Relaxed surfaces of MgZnTeS (P3m1)

Miller indices refer to the conventional cell with roughly a = 4.2 Å, c = 6.8 Å. A slab's termination, or an adsorbate's site, needn't be the most stable one. Unless it was free, the lattice is the bulk crystal's, which may come from another functional.

A (11-20) slab (7 Mg, 7 S, 7 Te and 7 Zn atoms), relaxed in r2SCAN+rVV10:
28
Lattice="6.7434 0 0 0 7.2333 0 0 0 26.8485" pbc="T T F"
Te 3.834 0.195 6.762
S 0.619 4.819 7.316
Zn 2.791 5.266 7.599
Mg 6.341 6.919 7.728
Zn 3.022 1.15 9.061
Te 3.994 3.604 9.178
S 0.677 1.173 9.335
Mg 0.087 3.579 9.307
Zn 3.056 4.789 11.32
Te 4.012 7.231 11.256
S 0.715 4.796 11.378
Mg 0.099 7.191 11.402
S 0.739 1.186 13.424
Zn 3.085 1.17 13.424
Mg 0.112 3.58 13.424
Te 4.039 3.6 13.424
Mg 0.099 7.191 15.446
S 0.715 4.796 15.47
Zn 3.056 4.789 15.529
Te 4.012 7.231 15.592
S 0.677 1.173 17.513
Mg 0.087 3.579 17.542
Te 3.994 3.604 17.67
Zn 3.022 1.15 17.787
Mg 6.341 6.919 19.12
Zn 2.791 5.266 19.25
S 0.619 4.819 19.533
Te 3.834 0.195 20.086

A (10-10) slab (4 Mg, 4 S, 4 Te and 4 Zn atoms), relaxed in r2SCAN+rVV10 with the first 8 atoms held:
16
Lattice="4.1762 0 0 0 6.7434 0 0 0 26.3755" pbc="T T F"
Mg 2.088 0.028 10.777
Te 2.088 3.949 10.777
S 0 0.63 11.982
Zn 0 2.967 11.982
Mg 0 0.028 14.393
Te 0 3.949 14.393
S 2.088 0.63 15.599
Zn 2.088 2.967 15.599
Te 0 3.768 6.831
Mg 0 6.303 7.754
Zn 2.088 3.084 8.247
S 2.088 0.64 8.419
Mg 2.088 6.726 18
Te 2.088 3.895 18.095
Zn 0 2.552 18.671
S 0 0.417 19.13
